Relaxed structures: P21/m HfSe3(10-1) on I4/mmm La2O2Te(103)

3 cells of HfSe3(10-1) on 3 of La2O2Te(103), with [010] along [3-3-1]; the film is strained by −0.2% and −3.3% in the plane and +0.9% along its normal. The learned potential PET-MAD placed the film on the substrate, for up to three pairs of terminations. DFT then relaxed up to 6 Å on each side of the interface, with the rest of the substrate held and the rest of the film rigid, and the same atoms of each slab alone.

The interface (30 Hf, 42 La, 42 O, 90 Se and 21 Te atoms), relaxed in r2SCAN+rVV10:
225
Lattice="-6.1695 -8.9872 0 6.1695 -8.9872 0 0 0 57.6" pbc="T T F"
O -2.055 -13.928 6.718
O 2.058 -13.928 6.718
O 0.001 -4.941 6.718
La -0.006 -13.069 7.418
Te -2.063 -10.045 7.384
Te 2.049 -10.045 7.384
La -4.116 -7.216 7.388
La -0.003 -7.216 7.388
La 4.11 -7.216 7.388
La -2.062 -4.082 7.418
La 2.051 -4.082 7.418
Te -0.007 -1.058 7.384
O -0.001 -15.304 8.132
O -2.057 -6.317 8.132
O 2.056 -6.317 8.132
O -4.112 -7.657 9.646
O 0.001 -7.657 9.646
O 4.114 -7.657 9.646
Te -2.056 -12.877 10.328
Te 2.057 -12.877 10.328
La -4.115 -9.977 10.252
La -0.002 -9.977 10.252
La 4.111 -9.977 10.252
Te 0 -3.889 10.328
La -0.001 -15.802 10.484
La -2.058 -6.815 10.484
La 2.055 -6.815 10.484
O -2.057 -9.073 11.109
O 2.056 -9.073 11.109
O 0 -0.086 11.109
O -4.113 -10.468 12.588
O 0 -10.468 12.588
O 4.113 -10.468 12.588
La 0 -12.749 13.263
Te -4.113 -6.681 13.336
Te 0 -6.681 13.336
Te 4.113 -6.681 13.336
La -2.057 -3.762 13.263
La 2.057 -3.762 13.263
La -2.056 -9.599 13.409
La 2.056 -9.599 13.409
La 0 -0.612 13.409
O -2.057 -11.88 14.084
O 2.057 -11.88 14.084
O 0 -2.893 14.084
O 0 -13.292 15.579
O -2.057 -4.305 15.579
O 2.057 -4.305 15.579
La 0 -15.573 16.254
Te -4.113 -9.504 16.327
Te 0 -9.504 16.327
Te 4.113 -9.504 16.327
La -2.057 -6.586 16.254
La 2.057 -6.586 16.254
La -2.057 -12.423 16.399
La 2.057 -12.423 16.399
La 0 -3.435 16.399
O -2.056 -14.704 17.074
O 2.057 -14.704 17.074
O 0 -5.716 17.074
O 0 -16.115 18.57
O -2.056 -7.128 18.57
O 2.056 -7.128 18.57
La -2.057 -9.409 19.244
La 2.057 -9.409 19.244
La 0 -0.422 19.244
Te 0 -12.328 19.317
Te -2.056 -3.34 19.317
Te 2.057 -3.34 19.317
La -4.113 -6.259 19.39
La 0 -6.259 19.39
La 4.113 -6.259 19.39
O -4.113 -8.54 20.065
O 0 -8.54 20.065
O 4.113 -8.54 20.065
O -2.057 -9.965 21.534
O -0.001 -0.99 21.529
O 2.067 -9.942 21.58
La -2.055 -12.229 22.218
La 2.058 -12.24 22.247
Te -2.057 -6.15 22.32
Te 2.063 -6.156 22.338
La -0.007 -3.24 22.279
Te 0 -15.114 22.417
La -4.103 -9.065 22.404
La 4.157 -9.075 22.373
La -0.026 -9.049 22.363
O 0.01 -11.343 23.021
O -4.103 -11.392 23.057
O 4.086 -11.37 23.102
O 1.989 -12.778 24.613
O -2.031 -12.726 24.569
O 0.007 -3.757 24.637
Te -6.098 -9.056 25.088
Te -2.008 -8.99 25.228
Te 2.1 -8.988 25.155
La -2.04 -14.93 25.324
La -0.022 -11.721 25.331
La -0.003 -6.037 25.305
La 4.106 -11.886 25.418
La -4.104 -11.838 25.365
La 2.039 -14.93 25.523
O -2.053 -5.241 25.833
O 2.097 -5.191 25.878
O -0.267 -13.766 26.48
Se 1.559 -8.176 27.63
Se 2.261 -12.948 28.032
Se 0.148 -16.182 28.085
Se 4.275 -10.11 28.15
Se -0.865 -10.708 28.244
Se 3.106 -5.101 28.341
Se -4.664 -10.262 28.358
Se -0.52 -4.362 28.424
Se -2.514 -7.294 28.46
Hf -0.263 -13.639 28.564
Hf 1.778 -10.479 29.054
Hf 3.851 -7.645 29.092
Hf -4.431 -8.205 30.177
Hf -2.389 -5.2 30.215
Hf -0.324 -2.216 30.171
Se -0.219 -11.573 30.391
Se -2.077 -14.379 30.488
Se -3.843 -10.828 30.54
Se 1.809 -8.347 30.566
Se 0.28 -4.804 30.604
Se -1.808 -7.797 30.652
Se 1.273 -14.655 30.932
Se 3.331 -11.663 31.032
Se 5.413 -8.697 31.048
Se -4.276 -8.313 33.052
Se -2.22 -5.317 33.052
Se -0.163 -2.322 33.052
Se -1.178 -15.131 33.387
Se 0.878 -12.135 33.387
Se -2.861 -11.527 33.416
Se 2.935 -9.139 33.387
Se -0.805 -8.531 33.416
Se 1.252 -5.536 33.416
Hf 1.432 -14.772 33.853
Hf 3.488 -11.777 33.853
Hf 5.545 -8.781 33.853
Hf -2.704 -9.449 35.147
Hf -0.648 -6.453 35.147
Hf 1.409 -3.457 35.147
Se -0.468 -15.682 35.583
Se 1.589 -12.686 35.583
Se -2.154 -12.089 35.604
Se 3.645 -9.69 35.583
Se -0.097 -9.093 35.604
Se 1.959 -6.098 35.604
Se -5.225 -9.919 35.944
Se -3.168 -6.923 35.944
Se -1.112 -3.927 35.944
Se -2.544 -9.575 38.016
Se -0.487 -6.579 38.016
Se 1.569 -3.583 38.016
Se 0.554 -16.393 38.352
Se 2.611 -13.397 38.352
Se -1.129 -12.789 38.381
Se 4.667 -10.401 38.352
Se 0.928 -9.793 38.381
Se 2.984 -6.798 38.381
Hf -5.062 -10.043 38.818
Hf -3.006 -7.047 38.818
Hf -0.949 -4.051 38.818
Hf -0.972 -10.71 40.112
Hf 1.085 -7.715 40.112
Hf 3.141 -4.719 40.112
Se -4.905 -7.957 40.548
Se -2.848 -4.961 40.548
Se -0.792 -1.965 40.548
Se -0.421 -13.351 40.569
Se 1.635 -10.355 40.569
Se 3.692 -7.359 40.569
Se -3.492 -11.181 40.909
Se -1.436 -8.185 40.909
Se 0.621 -5.189 40.909
Se -0.811 -10.837 42.981
Se 1.245 -7.841 42.981
Se 3.302 -4.845 42.981
Se 0.604 -14.051 43.345
Se 2.66 -11.055 43.345
Se -3.883 -8.667 43.317
Se 4.717 -8.059 43.345
Se -1.826 -5.671 43.317
Se 0.23 -2.676 43.317
Hf -3.329 -11.305 43.783
Hf -1.273 -8.309 43.783
Hf 0.783 -5.313 43.783
Hf -1.296 -14.968 45.077
Hf 0.761 -11.972 45.077
Hf 2.817 -8.977 45.077
Se 1.311 -14.613 45.533
Se 3.368 -11.617 45.533
Se -3.172 -9.218 45.512
Se 5.424 -8.621 45.533
Se -1.116 -6.223 45.512
Se 0.941 -3.227 45.512
Se -1.76 -12.443 45.874
Se 0.297 -9.447 45.874
Se 2.353 -6.451 45.874
Se -1.147 -15.078 47.894
Se 0.909 -12.082 47.894
Se 2.966 -9.086 47.894
Se -2.161 -9.943 48.357
Se -5.807 -9.362 48.408
Se -0.104 -6.948 48.357
Se -3.75 -6.366 48.408
Se 1.952 -3.952 48.357
Se -1.694 -3.371 48.408
Hf -1.589 -12.564 48.791
Hf 0.468 -9.569 48.791
Hf 2.524 -6.573 48.791
Hf 0.298 -16.109 49.933
Hf 2.354 -13.114 49.933
Hf 4.41 -10.118 49.933
Se -1.396 -10.5 50.523
Se 0.66 -7.504 50.523
Se 2.717 -4.508 50.523
Se -5.338 -9.714 50.7
Se -3.281 -6.718 50.7
Se -1.225 -3.722 50.7
Se -0.019 -13.671 50.918
Se 2.037 -10.675 50.918
Se 4.094 -7.679 50.918

The strained slab of P21/m HfSe3(10-1) alone (30 Hf and 90 Se atoms), relaxed in r2SCAN+rVV10:
120
Lattice="-6.1695 -8.9872 0 6.1695 -8.9872 0 0 0 36" pbc="T T F"
Se 0.175 -16.058 6.54
Se 2.232 -13.062 6.54
Se 4.288 -10.066 6.54
Se -0.683 -11.041 6.744
Se 1.374 -8.045 6.744
Se 3.43 -5.049 6.744
Se -4.646 -10.226 6.927
Se -2.59 -7.23 6.927
Se -0.533 -4.234 6.927
Hf -0.146 -13.623 7.53
Hf 1.911 -10.627 7.53
Hf 3.967 -7.632 7.53
Hf -4.435 -8.171 8.666
Hf -2.379 -5.175 8.666
Hf -0.322 -2.18 8.666
Se -2.274 -14.362 9.043
Se -0.218 -11.366 9.043
Se 1.839 -8.37 9.043
Se -3.851 -10.79 9.076
Se -1.795 -7.794 9.075
Se 0.262 -4.799 9.076
Se 1.301 -14.649 9.566
Se 3.358 -11.653 9.566
Se 5.414 -8.658 9.566
Se -4.245 -8.306 11.585
Se -2.188 -5.31 11.585
Se -0.132 -2.314 11.585
Se -1.147 -15.124 11.921
Se 0.91 -12.128 11.921
Se -2.83 -11.52 11.95
Se 2.966 -9.132 11.921
Se -0.773 -8.524 11.95
Se 1.283 -5.529 11.95
Hf 1.463 -14.765 12.387
Hf 3.52 -11.769 12.387
Hf 5.576 -8.774 12.387
Hf -2.673 -9.442 13.681
Hf -0.616 -6.446 13.681
Hf 1.44 -3.45 13.681
Se -0.436 -15.675 14.117
Se 1.62 -12.679 14.117
Se -2.122 -12.082 14.138
Se 3.677 -9.683 14.117
Se -0.065 -9.086 14.138
Se 1.991 -6.09 14.138
Se -5.193 -9.912 14.478
Se -3.137 -6.916 14.478
Se -1.08 -3.92 14.478
Se -2.512 -9.568 16.55
Se -0.456 -6.572 16.55
Se 1.601 -3.576 16.55
Se 0.586 -16.386 16.886
Se 2.642 -13.39 16.886
Se -1.097 -12.782 16.914
Se 4.699 -10.394 16.886
Se 0.959 -9.786 16.914
Se 3.016 -6.79 16.914
Hf -5.03 -10.036 17.352
Hf -2.974 -7.04 17.352
Hf -0.917 -4.044 17.352
Hf -0.94 -10.703 18.646
Hf 1.116 -7.708 18.646
Hf 3.173 -4.712 18.646
Se -0.39 -13.344 19.103
Se 1.667 -10.348 19.103
Se -4.873 -7.949 19.081
Se 3.723 -7.352 19.103
Se -2.817 -4.954 19.081
Se -0.76 -1.958 19.081
Se -3.461 -11.174 19.443
Se -1.404 -8.178 19.443
Se 0.652 -5.182 19.443
Se -2.836 -13.825 21.515
Se -0.78 -10.83 21.515
Se 1.277 -7.834 21.515
Se 0.635 -14.044 21.879
Se 2.692 -11.048 21.879
Se -3.851 -8.66 21.85
Se 4.748 -8.052 21.879
Se -1.795 -5.664 21.85
Se 0.262 -2.669 21.85
Hf -3.298 -11.297 22.316
Hf -1.241 -8.302 22.316
Hf 0.815 -5.306 22.316
Hf -1.264 -14.961 23.61
Hf 0.792 -11.965 23.61
Hf 2.849 -8.97 23.61
Se -3.141 -9.211 24.046
Se -1.084 -6.215 24.046
Se 0.972 -3.22 24.046
Se 1.343 -14.606 24.067
Se 3.399 -11.61 24.067
Se 5.456 -8.614 24.067
Se -1.728 -12.435 24.407
Se 0.328 -9.44 24.407
Se 2.385 -6.444 24.407
Se -1.116 -15.07 26.428
Se 0.941 -12.075 26.428
Se 2.998 -9.079 26.428
Se -2.129 -9.936 26.891
Se -5.775 -9.355 26.941
Se -0.072 -6.94 26.891
Se -3.719 -6.359 26.941
Se 1.984 -3.945 26.891
Se -1.662 -3.364 26.941
Hf -1.557 -12.557 27.324
Hf 0.5 -9.561 27.324
Hf 2.556 -6.566 27.324
Hf 0.329 -16.102 28.467
Hf 2.386 -13.106 28.467
Hf 4.442 -10.111 28.467
Se -1.365 -10.493 29.057
Se 0.692 -7.497 29.057
Se 2.748 -4.501 29.057
Se -5.306 -9.707 29.234
Se -3.25 -6.711 29.234
Se -1.193 -3.715 29.234
Se 0.012 -13.664 29.451
Se 2.069 -10.668 29.451
Se 4.125 -7.672 29.451
